Relaxed point defects in Sc2Ge2O7 (C2/m)

Each is one defect in a periodic cell, named by the atoms that it adds and removes. Nearby atoms may have rearranged, and its site needn't be the most stable one. Unless it was free, the lattice is the bulk crystal's, which may come from another functional.

N in place of one O atom (Ge12NO41Sc12, charge -1), loosely relaxed in r2SCAN:
66
Lattice="2.135 0 -9.6075 1.0675 -8.7001 -4.8038 -9.852 -4.3501 0.029" pbc="T T T"
O -5.251 -11.619 -13.451
O -2.052 -10.149 -13.438
O 0.104 -8.686 -13.089
Ge -2.199 -8.698 -12.442
O 2.593 -8.711 -12.237
O -3.811 -8.714 -11.746
Ge -5.532 -8.7 -11.524
Ge 0.981 -8.693 -11.543
O -1.333 -8.72 -10.888
O 1.714 -4.32 -10.867
O -5.869 -10.151 -10.574
O -5.83 -7.227 -10.603
O 0.797 -7.221 -10.579
O -2.443 -5.832 -10.605
Sc -4.473 -11.379 -9.608
Sc -1.154 -7.069 -9.58
Sc -4.419 -6.003 -9.611
Sc 2.083 -5.957 -9.588
Sc 2.128 -2.667 -9.589
Sc -1.161 -1.648 -9.584
O -6.474 -11.592 -8.611
O -3.098 -10.158 -8.559
O -3.105 -7.278 -8.626
O -6.329 -5.801 -8.642
O 0.094 -5.764 -8.584
O 0.112 -2.913 -8.569
O -3.936 -4.36 -8.42
O -7.343 -8.672 -8.343
O -0.776 -8.715 -8.33
Ge -3.353 -8.702 -7.608
Ge -6.588 -4.357 -7.623
Ge -0.222 -4.34 -7.567
O -4.95 -8.704 -6.931
O -1.766 -4.281 -6.783
Ge -6.697 -8.7 -6.704
Ge -0.094 -8.705 -6.702
Ge -3.615 -4.331 -6.653
O -2.412 -8.677 -6.103
O 0.859 -4.377 -6.144
N -5.591 -4.336 -6.15
O -6.869 -10.202 -5.796
O -6.899 -7.21 -5.78
O -0.304 -7.206 -5.792
O -3.577 -5.898 -5.783
O -3.604 -2.77 -5.767
O -0.241 -1.463 -5.776
Sc -5.478 -11.415 -4.812
Sc -8.752 -10.407 -4.78
Sc -2.223 -6.993 -4.782
Sc -5.525 -5.996 -4.813
Sc 1.065 -2.716 -4.806
Sc -2.211 -1.692 -4.787
O -4.188 -7.219 -3.773
O -7.501 -5.815 -3.795
O -0.797 -5.846 -3.773
O -0.825 -2.888 -3.791
O -8.423 -8.725 -3.508
O -5.345 -4.334 -3.491
Ge -1.123 -4.365 -2.872
Ge -7.683 -4.352 -2.83
O -2.862 -4.416 -2.754
O -9.275 -4.38 -2.1
Ge -4.437 -4.365 -1.97
O -6.764 -4.358 -1.308
O -4.559 -2.894 -1.002
O -1.393 -1.484 -0.952

N in place of one O atom (Ge12NO41Sc12, charge +1, atomic moments summing to 1.4 μB), loosely relaxed in r2SCAN:
66
Lattice="2.135 0 -9.6075 1.0675 -8.7001 -4.8038 -9.852 -4.3501 0.029" pbc="T T T"
O -5.348 -11.563 -13.456
O -2.094 -10.142 -13.391
O 0.297 -8.722 -13.184
Ge -2.32 -8.698 -12.405
Ge -5.608 -8.722 -11.478
O -3.825 -8.709 -11.533
Ge 0.783 -8.705 -11.486
O -1.222 -8.691 -10.977
O 1.998 -4.376 -10.942
O -5.804 -10.227 -10.572
O -5.829 -7.197 -10.608
O 0.836 -7.195 -10.586
O -2.564 -5.863 -10.602
Sc 2.098 -2.678 -9.653
Sc -4.398 -11.367 -9.575
Sc -1.136 -6.962 -9.584
Sc -4.447 -6.089 -9.604
Sc -1.183 -1.682 -9.612
Sc -7.68 -10.371 -9.534
O -6.311 -11.582 -8.551
O -3.005 -10.194 -8.597
O -3.018 -7.187 -8.584
O -6.418 -5.855 -8.601
O 0.246 -5.852 -8.58
O 0.223 -2.822 -8.616
O -0.899 -8.675 -8.319
O -7.582 -8.674 -8.244
O -4.359 -4.359 -8.209
Ge -3.266 -8.693 -7.699
Ge -6.363 -4.345 -7.701
O -1.756 -4.337 -7.653
Ge 0.027 -4.327 -7.71
O -5.027 -8.659 -7.614
O 1.602 -8.697 -7.214
N 1.602 0 -7.206
Ge -6.563 -8.67 -6.79
Ge -0.069 -8.688 -6.757
Ge -3.261 -4.351 -6.781
O -2.623 -8.708 -6.06
O -5.878 -4.328 -6.003
O 0.619 -4.324 -6.046
O -6.824 -10.118 -5.812
O -6.814 -7.242 -5.786
O -0.331 -7.23 -5.8
O -3.525 -5.785 -5.787
O -3.488 -2.908 -5.795
O -0.234 -1.487 -5.732
Sc -5.534 -11.368 -4.817
Sc -2.233 -7.066 -4.798
Sc -5.483 -5.984 -4.781
Sc 1.032 -5.976 -4.843
Sc -2.182 -1.682 -4.762
Sc -8.748 -7.074 -4.737
O -4.191 -7.263 -3.791
O -7.385 -5.82 -3.781
O -0.9 -5.809 -3.794
O -0.891 -2.932 -3.767
O -8.335 -8.725 -3.534
O -5.1 -4.341 -3.517
Ge -7.643 -4.36 -2.825
Ge -1.153 -4.38 -2.79
O -2.691 -4.39 -1.972
Ge -4.451 -4.357 -1.881
O -6.82 -4.375 -1.259
O -4.712 -2.857 -0.982
O -1.403 -1.465 -1.029

N in place of one O atom (Ge12NO41Sc12, atomic moments summing to 0.7 μB), loosely relaxed in r2SCAN:
66
Lattice="2.135 0 -9.6075 1.0675 -8.7001 -4.8038 -9.852 -4.3501 0.029" pbc="T T T"
O -5.252 -11.572 -13.371
O -1.941 -10.179 -13.407
O 0.345 -8.72 -13.129
Ge -2.236 -8.704 -12.486
O -3.981 -8.53 -12.426
Ge -5.506 -8.659 -11.573
N -7.078 -12.525 -11.482
Ge 0.992 -8.63 -11.493
O -1.591 -8.742 -10.852
O 1.756 -4.396 -10.875
O -5.673 -10.086 -10.567
O -5.783 -7.215 -10.592
O 0.545 -7.155 -10.614
O -2.529 -5.804 -10.581
Sc 2.113 -6.082 -9.678
Sc -4.453 -11.409 -9.571
Sc -7.712 -7.108 -9.583
Sc -1.247 -7.063 -9.557
Sc -4.473 -5.961 -9.584
Sc -1.096 -1.662 -9.607
O -6.36 -11.567 -8.603
O -3.215 -7.275 -8.602
O -6.466 -5.763 -8.578
O 0.123 -5.815 -8.584
O 0.207 -2.924 -8.601
O -3.161 -10.189 -8.546
O -7.31 -8.768 -8.367
O -0.964 -8.724 -8.304
O -4.032 -4.343 -8.34
Ge -3.362 -8.717 -7.587
Ge -0.089 -4.363 -7.612
Ge -6.621 -4.31 -7.584
O -4.924 -8.702 -6.803
Ge -0.015 -8.743 -6.799
O -1.646 -4.267 -6.84
Ge -6.689 -8.712 -6.712
Ge -3.41 -4.355 -6.682
O -2.406 -8.708 -6.085
O -5.631 -4.426 -6.106
O 0.912 -4.353 -6.141
O -6.859 -10.197 -5.761
O -0.157 -7.288 -5.806
O -6.902 -7.182 -5.833
O -3.548 -5.875 -5.792
O -3.643 -2.85 -5.775
O -0.289 -1.426 -5.786
Sc -5.455 -11.38 -4.807
Sc -8.736 -10.371 -4.786
Sc -2.153 -7.048 -4.816
Sc -5.465 -6.112 -4.78
Sc 1.054 -2.662 -4.799
Sc -2.266 -1.686 -4.781
O -4.012 -7.229 -3.779
O -7.39 -5.856 -3.819
O -0.789 -5.89 -3.81
O -0.869 -2.885 -3.849
O -5.33 -4.393 -3.451
O -8.639 -8.688 -3.437
Ge -7.614 -4.37 -2.882
Ge -1.021 -4.379 -2.917
O 0.484 -0.109 -2.769
O -2.778 -4.391 -2.724
Ge -4.343 -4.38 -1.974
O -6.978 -4.325 -1.234
O -4.563 -2.933 -0.981
O -1.29 -1.495 -1.004

N in place of one O atom (Ge12NO41Sc12, charge +3), loosely relaxed in r2SCAN:
66
Lattice="2.135 0 -9.6075 1.0675 -8.7001 -4.8038 -9.852 -4.3501 0.029" pbc="T T T"
O -1.831 -10.209 -13.447
O 0.368 -8.684 -13.2
N -6.477 -11.901 -12.834
Ge -2.343 -8.783 -12.537
O -3.994 -9.118 -12.171
O 2.58 -8.191 -12.197
Ge -5.643 -8.809 -11.544
Ge 0.482 -8.624 -11.459
O -1.367 -8.663 -11.01
O 2.113 -4.392 -10.902
O -5.78 -10.357 -10.686
O -5.635 -7.301 -10.618
O -2.514 -5.846 -10.581
O 0.758 -7.174 -10.539
Sc -4.396 -6.052 -9.702
Sc -0.98 -1.669 -9.654
Sc -4.38 -11.433 -9.573
Sc -7.618 -7.084 -9.576
Sc -7.633 -10.425 -9.495
Sc -1.144 -6.905 -9.442
O -3.108 -10.123 -8.658
O -6.284 -5.872 -8.585
O 0.341 -2.863 -8.631
O -6.186 -11.55 -8.507
O -3.264 -7.28 -8.516
O 0.338 -5.814 -8.546
O -0.867 -8.649 -8.366
O -7.242 -8.737 -8.258
O -4.339 -4.077 -8.241
O -1.8 -4.537 -7.772
Ge -6.037 -4.4 -7.703
Ge -0.041 -4.31 -7.727
Ge -3.42 -8.768 -7.573
O 1.572 -8.33 -7.329
Ge -0.062 -8.657 -6.782
Ge -3.217 -4.334 -6.776
O -4.919 -9.233 -6.673
Ge -6.654 -8.791 -6.602
O -2.381 -8.74 -6.142
O 0.586 -4.232 -6.091
O -5.946 -4.406 -5.976
O -3.6 -5.816 -5.903
O -0.372 -7.192 -5.831
O -3.441 -2.925 -5.777
O -0.266 -1.414 -5.798
O -6.868 -7.289 -5.717
O -7.045 -10.225 -5.582
Sc -5.208 -11.129 -5.18
Sc -2.268 -7.048 -4.851
Sc 0.821 -5.876 -4.902
Sc 1.052 -2.615 -4.769
Sc -5.517 -6.034 -4.748
Sc -2.221 -1.651 -4.717
O -1.043 -5.707 -3.891
O -4.18 -7.309 -3.844
O -7.425 -5.784 -3.724
O -0.906 -2.815 -3.714
O -8.619 -8.68 -3.505
O -4.972 -4.409 -3.534
Ge -7.673 -4.307 -2.791
Ge -1.012 -4.326 -2.793
Ge -4.232 -4.417 -1.945
O -2.5 -4.445 -1.868
O -6.86 -4.281 -1.216
O -4.471 -2.868 -1.117
O -1.164 -1.423 -0.998

N in place of one O atom (Ge12NO41Sc12, charge +2, atomic moments summing to 0.7 μB), loosely relaxed in r2SCAN:
66
Lattice="2.135 0 -9.6075 1.0675 -8.7001 -4.8038 -9.852 -4.3501 0.029" pbc="T T T"
O -1.854 -10.195 -13.443
O 0.318 -8.652 -13.241
N -6.574 -12.046 -12.901
Ge -2.278 -8.75 -12.512
O -3.951 -9.014 -12.137
O 2.638 -8.455 -12.025
Ge -5.605 -8.751 -11.531
Ge 0.75 -8.597 -11.544
O -1.286 -8.646 -11.019
O 2.093 -4.363 -10.893
O -5.671 -7.212 -10.654
O -5.722 -10.217 -10.552
O 0.779 -7.142 -10.571
O -2.508 -5.839 -10.568
Sc -4.399 -6.03 -9.664
Sc -4.374 -11.42 -9.561
Sc -7.63 -7.077 -9.554
Sc -0.995 -1.663 -9.633
Sc -7.621 -10.398 -9.515
Sc -1.1 -6.952 -9.529
O -3.066 -10.158 -8.638
O 0.318 -5.806 -8.583
O 0.326 -2.865 -8.602
O -6.215 -11.575 -8.524
O -3.292 -7.322 -8.542
O -6.25 -5.942 -8.517
O -0.848 -8.655 -8.382
O -4.414 -4.057 -8.266
O -7.256 -8.738 -8.239
O -1.833 -4.47 -7.761
Ge -6.145 -4.405 -7.7
Ge -0.065 -4.333 -7.713
Ge -3.428 -8.797 -7.583
O 1.562 -8.354 -7.274
Ge -0.097 -8.639 -6.775
Ge -3.29 -4.306 -6.808
O -4.935 -9.274 -6.691
Ge -6.67 -8.82 -6.585
O -2.391 -8.747 -6.154
O 0.597 -4.291 -6.083
O -5.866 -4.372 -5.983
O -0.432 -7.12 -5.922
O -3.61 -5.8 -5.924
O -3.446 -2.899 -5.789
O -0.215 -1.396 -5.816
O -6.86 -7.311 -5.706
O -7.051 -10.246 -5.549
Sc -5.22 -11.153 -5.151
Sc -2.288 -7.031 -4.883
Sc -5.522 -6.019 -4.758
Sc 0.813 -5.973 -4.836
Sc 1.052 -2.653 -4.788
Sc -2.188 -1.612 -4.782
O -4.183 -7.283 -3.859
O -1.055 -5.713 -3.883
O -0.892 -2.817 -3.753
O -7.441 -5.789 -3.748
O -8.621 -8.715 -3.48
O -4.989 -4.409 -3.522
Ge -7.692 -4.323 -2.795
Ge -0.997 -4.314 -2.804
Ge -4.239 -4.413 -1.939
O -2.506 -4.416 -1.907
O -6.869 -4.29 -1.227
O -4.479 -2.873 -1.097
O -1.179 -1.396 -0.969

One interstitial Cu atom (CuGe12O42Sc12, charge +1), relaxed in r2SCAN:
67
Lattice="2.135 0 -9.6075 1.0675 -8.7001 -4.8038 -9.852 -4.3501 0.029" pbc="T T T"
O -5.196 -11.549 -13.386
O -2.061 -10.148 -13.404
O 0.055 -8.663 -13.029
Ge -2.234 -8.642 -12.486
O 2.615 -8.579 -12.468
O -3.974 -8.573 -12.276
Ge 1.108 -8.651 -11.599
Ge -5.536 -8.695 -11.531
O -1.544 -8.692 -10.862
O 1.807 -4.317 -10.857
O 0.834 -7.228 -10.594
O -2.482 -5.914 -10.581
O -5.76 -10.136 -10.533
O -5.756 -7.252 -10.542
Sc -1.109 -7.068 -9.593
Sc -7.71 -6.977 -9.595
Sc -4.402 -6.044 -9.559
Sc 2.12 -5.966 -9.592
Sc -4.454 -11.382 -9.543
Sc -1.204 -1.645 -9.46
O -6.475 -11.623 -8.571
O -6.308 -5.84 -8.558
O 0.137 -5.767 -8.606
O 0.271 -2.78 -8.587
O -2.936 -10.198 -8.513
O -3.039 -7.248 -8.548
O -0.661 -8.717 -8.384
O -7.571 -8.66 -8.26
O -4.133 -4.362 -8.287
Ge -6.544 -4.333 -7.665
Ge 0.051 -4.277 -7.661
Ge -3.359 -8.704 -7.62
O -5.078 -8.957 -7.518
O -1.614 -3.937 -7.14
Ge 0.005 -8.679 -6.759
Ge -6.647 -8.739 -6.744
Ge -3.277 -4.284 -6.742
O 0.813 -4.387 -6.059
O -2.645 -8.692 -6.013
O -5.942 -4.326 -6.012
O -6.853 -10.206 -5.79
O -6.791 -7.277 -5.773
O -0.327 -7.222 -5.841
O -3.546 -5.755 -5.812
O -3.662 -2.844 -5.784
O -0.154 -1.405 -5.808
Sc -2.15 -1.663 -4.953
Sc -5.481 -11.389 -4.787
Sc -8.78 -10.429 -4.763
Sc -8.766 -7.081 -4.773
Sc -2.258 -7.022 -4.802
Sc -5.518 -5.986 -4.79
O -0.892 -2.935 -3.872
O -4.143 -7.16 -3.815
O -0.859 -5.904 -3.807
O -7.468 -5.828 -3.784
O -5.225 -4.341 -3.508
O -8.653 -8.742 -3.413
Ge -0.999 -4.422 -2.884
Ge -7.656 -4.383 -2.789
O -2.755 -4.4 -2.454
Cu -2.734 -2.364 -2.394
O -9.176 -4.512 -1.904
Ge -4.476 -4.437 -1.904
O -6.656 -4.374 -1.311
O -1.48 -1.488 -1.086
O -4.543 -2.944 -0.932

One interstitial Cu atom (CuGe12O42Sc12, charge +3), loosely relaxed in r2SCAN:
67
Lattice="2.135 0 -9.6075 1.0675 -8.7001 -4.8038 -9.852 -4.3501 0.029" pbc="T T T"
O -2 -10.182 -13.412
O -5.222 -11.639 -13.31
O 0.098 -8.712 -13.113
Ge -2.184 -8.688 -12.489
O -3.881 -8.37 -12.132
Ge 1.085 -8.688 -11.661
Ge -5.494 -8.672 -11.56
O -1.474 -8.792 -10.863
O 1.622 -4.302 -10.838
O -5.801 -10.141 -10.627
O -5.835 -7.237 -10.598
O -2.435 -5.817 -10.609
O 0.9 -7.331 -10.55
Sc -1.174 -7.084 -9.675
Sc -4.553 -11.406 -9.629
Sc -4.398 -6.081 -9.596
Sc 2.117 -5.91 -9.606
Sc -1.14 -1.723 -9.591
Sc -7.677 -7.022 -9.501
O -3.18 -10.183 -8.586
O -3.017 -7.339 -8.637
O 0.1 -5.822 -8.633
O 0.167 -2.923 -8.569
O -6.361 -11.405 -8.497
O -6.189 -5.932 -8.502
O -0.607 -8.818 -8.403
O -7.295 -8.69 -8.289
O -3.972 -4.411 -8.34
Ge -3.401 -8.724 -7.609
Ge -6.569 -4.446 -7.64
Ge -0.076 -4.392 -7.627
O 1.538 -0.311 -7.631
O 1.527 -8.498 -7.226
O -4.889 -8.501 -6.745
Ge -3.288 -4.345 -6.74
O -1.557 -4.086 -6.719
Ge -6.66 -8.741 -6.639
Ge -0.285 -8.667 -6.594
O -2.251 -8.713 -6.222
O 0.958 -4.481 -6.178
O -5.951 -4.417 -5.994
O -0.289 -7.145 -5.75
O -3.552 -5.838 -5.841
O -3.776 -2.9 -5.84
O -6.809 -10.241 -5.724
O -0.244 -1.349 -5.672
O -6.886 -7.272 -5.633
Sc -5.383 -6.123 -4.909
Sc 1.043 -2.908 -4.88
Sc -2.402 -1.816 -4.852
Sc -5.459 -11.426 -4.737
Sc -8.708 -10.444 -4.694
Sc -2.188 -6.961 -4.742
O -8.046 -5.489 -3.959
Cu 0.082 -0.519 -4.011
O -0.877 -2.906 -3.87
O -4.051 -7.189 -3.789
O -0.815 -5.881 -3.685
O -8.525 -8.737 -3.478
O -5.589 -4.522 -3.396
O -2.936 -4.326 -2.956
Ge -1.157 -4.346 -2.869
Ge -7.485 -4.211 -2.795
Ge -4.407 -4.39 -2.01
O -6.971 -4.393 -1.148
O -4.601 -2.927 -1.04
O -1.304 -1.485 -0.933

One interstitial Cu atom (CuGe12O42Sc12, charge -1), relaxed in r2SCAN:
67
Lattice="2.135 0 -9.6075 1.0675 -8.7001 -4.8038 -9.852 -4.3501 0.029" pbc="T T T"
O -5.22 -11.472 -13.413
O -2.126 -10.133 -13.358
O 0.206 -8.66 -13.088
Ge -2.371 -8.675 -12.381
O 2.695 -8.389 -12.279
Ge 1.132 -8.674 -11.572
O -0.573 -5.651 -11.557
Ge -5.663 -8.712 -11.467
O -3.879 -8.688 -11.506
O 1.935 -4.396 -10.976
O -1.341 -8.656 -10.936
O -5.886 -7.185 -10.599
O -2.76 -5.743 -10.56
O -5.809 -10.201 -10.52
O 0.957 -7.422 -10.361
Sc -1.139 -6.874 -9.815
Sc 2.091 -2.666 -9.662
Sc -4.503 -6.033 -9.572
Sc -4.395 -11.357 -9.518
Sc -7.698 -10.374 -9.537
Sc -1.269 -1.623 -9.472
O 0.229 -2.812 -8.665
O -3.015 -7.114 -8.59
O -6.467 -5.786 -8.593
O 0.181 -5.782 -8.611
O -6.294 -11.547 -8.504
O -2.928 -10.239 -8.456
O -7.531 -8.65 -8.274
O -1.019 -8.634 -8.307
O -4.314 -4.359 -8.197
Ge -3.16 -8.618 -7.699
Ge -6.488 -4.268 -7.672
Ge 0.027 -4.287 -7.692
O -4.952 -8.7 -7.646
O -1.717 -4.073 -7.458
Ge -6.498 -8.659 -6.82
Ge -0.048 -8.645 -6.824
Ge -3.289 -4.295 -6.742
O 0.718 -4.339 -6.071
O -2.654 -8.666 -5.997
O -5.857 -4.284 -6.009
O -0.157 -1.51 -5.931
O -6.762 -10.102 -5.838
O -0.26 -7.256 -5.773
O -6.754 -7.216 -5.843
O -3.527 -2.843 -5.755
O -3.493 -5.735 -5.741
Sc -2.053 -1.624 -4.908
Sc -5.512 -11.403 -4.836
Sc -5.494 -5.957 -4.792
Sc 1.058 -5.953 -4.774
Sc -8.761 -7.065 -4.742
Sc -2.223 -7.017 -4.709
O -4.275 -7.3 -3.852
O -0.873 -5.683 -3.882
O -0.772 -2.879 -3.881
O -7.363 -5.812 -3.801
O -8.249 -8.702 -3.557
O -5.145 -4.356 -3.448
Ge -7.647 -4.359 -2.835
O 0.45 -0.107 -2.752
Ge -1.421 -4.391 -2.735
Cu -2.752 -2.584 -2.437
Ge -4.13 -4.453 -1.95
O -7.118 -4.34 -1.168
O -1.472 -1.467 -1.141
O -4.6 -2.99 -0.881

One interstitial Cu atom (CuGe12O42Sc12, charge -3), loosely relaxed in r2SCAN:
67
Lattice="2.135 0 -9.6075 1.0675 -8.7001 -4.8038 -9.852 -4.3501 0.029" pbc="T T T"
O -5.002 -11.389 -13.285
O -1.968 -10.266 -13.305
O 0.117 -8.669 -13.086
O 2.639 -7.954 -12.845
Ge -2.157 -8.775 -12.364
Ge 1.211 -8.181 -11.681
O -3.769 -8.84 -11.634
Ge -5.519 -8.795 -11.508
O 0.583 -6.478 -11.188
O -1.308 -8.716 -10.804
O 1.967 -4.379 -10.849
O -5.769 -7.307 -10.55
O -2.509 -5.858 -10.602
O -5.789 -10.248 -10.542
Sc -1.099 -7.027 -9.659
Sc -4.401 -11.444 -9.573
Sc -7.649 -10.447 -9.558
Sc -4.417 -6.065 -9.629
Sc 2.116 -2.701 -9.647
Sc -1.147 -1.689 -9.582
Cu 1.462 -8.908 -9.539
O -6.458 -5.726 -8.658
O -3.05 -10.173 -8.624
O -2.931 -7.251 -8.631
O 0.31 -5.962 -8.595
O 0.228 -2.938 -8.634
O -6.131 -11.469 -8.389
O -0.557 -8.743 -8.328
O -4.196 -4.44 -8.302
O -7.567 -8.741 -8.247
Ge -3.342 -8.706 -7.709
Ge 0.112 -4.444 -7.676
Ge -6.585 -4.207 -7.75
O -5.057 -8.343 -7.598
O -1.661 -4.499 -7.545
Ge -6.582 -8.664 -6.77
Ge -3.236 -4.438 -6.803
Ge 0.064 -8.561 -6.663
O -8.152 -12.332 -6.215
O -2.714 -8.799 -6.071
O -6.091 -4.351 -6.059
O 0.763 -4.553 -6.04
O -0.653 -7.124 -5.935
O -3.674 -5.88 -5.888
O -6.945 -7.217 -5.849
O -3.452 -3.023 -5.775
O -6.613 -10.057 -5.742
O -0.299 -1.888 -5.677
Sc -5.458 -11.41 -4.821
Sc -2.378 -7.073 -4.837
Sc 1.016 -6.286 -4.806
Sc -5.635 -6.03 -4.766
Sc -2.044 -1.844 -4.71
Sc -8.812 -7.267 -4.631
O -1.094 -5.718 -4.008
O -4.31 -7.357 -3.829
O -7.283 -6.027 -3.612
O -4.96 -4.405 -3.635
O -8.375 -8.948 -3.492
O -0.877 -3.079 -3.547
Ge -7.974 -4.321 -2.892
Ge -1.288 -4.617 -2.628
O -2.819 -4.051 -1.978
Ge -4.595 -4.332 -1.91
O -6.716 -4.427 -1.422
O -4.722 -2.8 -1.005
O -1.314 -1.357 -0.943

One interstitial Cu atom (CuGe12O42Sc12, charge -2, atomic moments summing to 0.8 μB), loosely relaxed in r2SCAN:
67
Lattice="2.135 0 -9.6075 1.0675 -8.7001 -4.8038 -9.852 -4.3501 0.029" pbc="T T T"
O -5.375 -11.56 -13.368
O -2.158 -10.177 -13.27
O 0.14 -8.719 -13.142
Ge -2.374 -8.648 -12.422
Ge 1.165 -8.757 -11.69
O -3.959 -8.436 -11.714
O -0.632 -5.815 -11.611
Ge -5.714 -8.711 -11.473
O -1.416 -8.547 -10.94
O 1.971 -4.549 -10.788
O -5.948 -7.171 -10.627
O -5.697 -10.19 -10.506
O 1.175 -7.481 -10.494
O -2.668 -5.456 -10.39
Sc -1.185 -6.795 -9.815
Sc -4.483 -6.026 -9.634
Sc 2.116 -2.649 -9.569
Sc -1.356 -1.676 -9.581
Sc -4.313 -11.387 -9.512
Sc -7.648 -10.472 -9.4
O 0.162 -2.872 -8.783
O -3.08 -7.174 -8.684
O 0.222 -5.798 -8.66
O -2.904 -10.218 -8.538
O -6.266 -5.954 -8.513
O -6.106 -11.471 -8.423
O -1.027 -8.535 -8.335
O -4.367 -4.334 -8.167
O -7.596 -8.643 -8.132
Ge -3.174 -8.653 -7.734
Ge -6.459 -4.394 -7.664
Ge 0.04 -4.301 -7.727
O -4.964 -8.702 -7.557
O 1.557 -8.173 -7.611
O -1.746 -4.246 -7.64
O 1.638 -0.346 -7.644
Ge 0.004 -8.58 -6.901
Ge -3.249 -4.311 -6.775
Ge -6.497 -8.617 -6.725
O -0.285 -1.579 -6.076
O -2.626 -8.705 -6.05
O -5.914 -4.3 -5.974
O 0.525 -4.312 -6.021
O -0.335 -7.199 -5.857
O -3.459 -2.868 -5.779
O -6.826 -10.05 -5.74
O -6.805 -7.196 -5.74
O -3.469 -5.724 -5.739
Sc -2.087 -1.498 -4.94
Sc -5.592 -11.39 -4.777
Sc -2.216 -7.086 -4.767
Sc 1.036 -5.979 -4.81
Sc -5.508 -5.927 -4.722
Sc 0.961 -2.646 -4.738
O -4.271 -7.349 -3.974
O -7.464 -5.722 -3.783
O -0.705 -6.12 -3.688
O -0.737 -2.288 -3.72
O -8.464 -8.692 -3.525
O -5.069 -4.365 -3.411
Ge -7.645 -4.267 -2.811
Ge -1.341 -4.846 -2.579
Cu -2.215 -2.767 -2.473
Ge -4.05 -4.195 -1.88
O -7.24 -4.356 -1.119
O -1.26 -1.375 -1.137
O -4.918 -2.75 -0.979

One interstitial Cu atom (CuGe12O42Sc12, charge +2, atomic moments summing to 0.9 μB), loosely relaxed in r2SCAN:
67
Lattice="2.135 0 -9.6075 1.0675 -8.7001 -4.8038 -9.852 -4.3501 0.029" pbc="T T T"
O -1.985 -10.192 -13.399
O -5.217 -11.616 -13.324
O 0.068 -8.691 -13.113
Ge -2.18 -8.687 -12.494
O -3.907 -8.447 -12.223
Ge 1.077 -8.711 -11.676
Ge -5.498 -8.689 -11.566
O -1.504 -8.774 -10.855
O 1.655 -4.313 -10.848
O -5.791 -10.148 -10.614
O -5.801 -7.255 -10.587
O -2.425 -5.822 -10.598
O 0.898 -7.356 -10.548
Sc -4.539 -11.412 -9.596
Sc -1.17 -7.1 -9.637
Sc -4.395 -6.065 -9.585
Sc 2.122 -5.932 -9.607
Sc -1.13 -1.701 -9.597
Sc -7.679 -7.032 -9.522
O -3.17 -10.177 -8.586
O -3.036 -7.316 -8.613
O 0.117 -5.815 -8.643
O 0.166 -2.925 -8.573
O -6.375 -11.445 -8.513
O -6.214 -5.91 -8.528
O -0.671 -8.801 -8.379
O -7.305 -8.698 -8.304
O -4.005 -4.398 -8.317
Ge -6.568 -4.423 -7.652
O 1.533 -0.218 -7.678
Ge -3.382 -8.725 -7.601
Ge -0.076 -4.392 -7.625
O 1.559 -8.468 -7.174
O -4.899 -8.57 -6.782
Ge -6.664 -8.746 -6.656
Ge -3.319 -4.356 -6.713
O -1.576 -4.193 -6.731
Ge -0.214 -8.659 -6.621
O -2.277 -8.711 -6.19
O 0.952 -4.47 -6.174
O -5.96 -4.398 -6.003
O -0.321 -7.137 -5.769
O -3.628 -5.832 -5.805
O -3.751 -2.896 -5.815
O -0.24 -1.408 -5.768
O -6.817 -10.236 -5.727
O -6.892 -7.264 -5.687
Sc 1.063 -2.868 -4.861
Sc -2.222 -6.963 -4.771
Sc -5.484 -6.082 -4.828
Sc -2.371 -1.783 -4.834
Sc -5.457 -11.413 -4.739
Sc -8.733 -10.444 -4.72
Cu 0.119 -0.482 -4.08
O -7.886 -5.598 -3.888
O -0.87 -2.898 -3.874
O -4.089 -7.181 -3.79
O -0.834 -5.885 -3.709
O -8.566 -8.747 -3.466
O -5.528 -4.458 -3.391
O -2.902 -4.313 -2.901
Ge -1.126 -4.348 -2.881
Ge -7.543 -4.236 -2.765
Ge -4.392 -4.382 -1.987
O -6.903 -4.384 -1.151
O -4.578 -2.923 -1.01
O -1.298 -1.47 -0.93
